Relaxed point defects in SnAg5Mg2 (P4/mmm)

Each is one defect in a periodic cell, named by the atoms that it adds and removes. Nearby atoms may have rearranged, and its site needn't be the most stable one. Unless it was free, the lattice is the bulk crystal's, which may come from another functional.

One Mg vacancy (Ag30Mg11Sn6), relaxed in r2SCAN:
47
Lattice="-4.2754 8.5507 0 -4.2754 -4.2754 -8.0307 -4.2754 -4.2754 8.0307" pbc="T T T"
Ag -4.256 -2.135 -5.96
Ag -6.397 0.008 -5.981
Ag -8.54 2.16 -5.992
Mg -4.275 -4.275 -4.015
Ag -6.419 -2.133 -4.01
Ag -2.138 -2.138 -3.992
Mg -8.55 0.004 -4.023
Mg -4.276 -0.004 -4.008
Ag -6.407 2.133 -4.02
Ag -6.414 -4.299 -2.073
Ag -10.687 0.024 -2.073
Ag -8.57 2.135 -2.071
Ag -4.275 2.138 -2.067
Ag -4.286 -2.16 -2.038
Ag -8.551 -2.138 -2.034
Ag -6.429 -0.008 -2.049
Ag -2.121 0.009 -2.043
Ag -6.429 4.267 -2.043
Sn -8.463 -4.362 0
Sn -4.366 -4.359 0
Mg -10.661 -2.146 0
Mg -6.44 -2.13 0
Mg -2.138 -2.138 0
Sn -4.283 0.006 0
Sn -12.736 0.083 0
Sn -8.638 0.087 0
Mg -6.43 2.137 0
Mg -2.121 2.138 0
Sn -4.267 4.269 0
Ag -4.286 -2.16 2.038
Ag -8.551 -2.138 2.034
Ag -6.429 -0.008 2.049
Ag -2.121 0.009 2.043
Ag -6.429 4.267 2.043
Ag -6.414 -4.299 2.073
Ag -10.687 0.024 2.073
Ag -8.57 2.135 2.071
Ag -4.275 2.138 2.067
Mg -4.275 -4.275 4.015
Ag -6.419 -2.133 4.01
Ag -2.138 -2.138 3.992
Mg -8.55 0.004 4.023
Mg -4.276 -0.004 4.008
Ag -6.407 2.133 4.02
Ag -4.256 -2.135 5.96
Ag -6.397 0.008 5.981
Ag -8.54 2.16 5.992
